Relaxed structures from a DFT study of gaseous SO2Cl2; name: sulfuryl chloride

They can include metastable forms and fragments. An ion may have rearranged or come apart. Learned potentials proposed many of the starting structures.

The neutral form of SO2Cl2 (2 Cl, 2 O and 1 S atoms, singlet), relaxed in ωB97X-D3(BJ):
5
pbc="F F F"
S 0.216 0.09 -0.072
O 1.154 -0.795 -0.655
O 0.469 1.469 0.117
Cl -0.335 -0.679 1.695
Cl -1.504 -0.085 -1.086

The cation of SO2Cl2 (2 Cl, 2 O and 1 S atoms, charge +1, doublet), relaxed in ωB97X-D3(BJ):
5
pbc="F F F"
S 0.029 0.06 0.073
O -0.439 0.086 1.453
O 1.016 1.13 0.047
Cl 0.788 -1.635 -0.398
Cl -1.394 0.358 -1.175

The anion of SO2Cl2 (2 Cl, 2 O and 1 S atoms, charge -1, doublet), relaxed in ωB97X-D3(BJ):
5
pbc="F F F"
S 0.159 -0.041 0.006
O 0.607 -1.356 -0.365
O 1.157 0.904 0.432
Cl -1.195 -0.38 1.902
Cl -0.727 0.872 -1.976
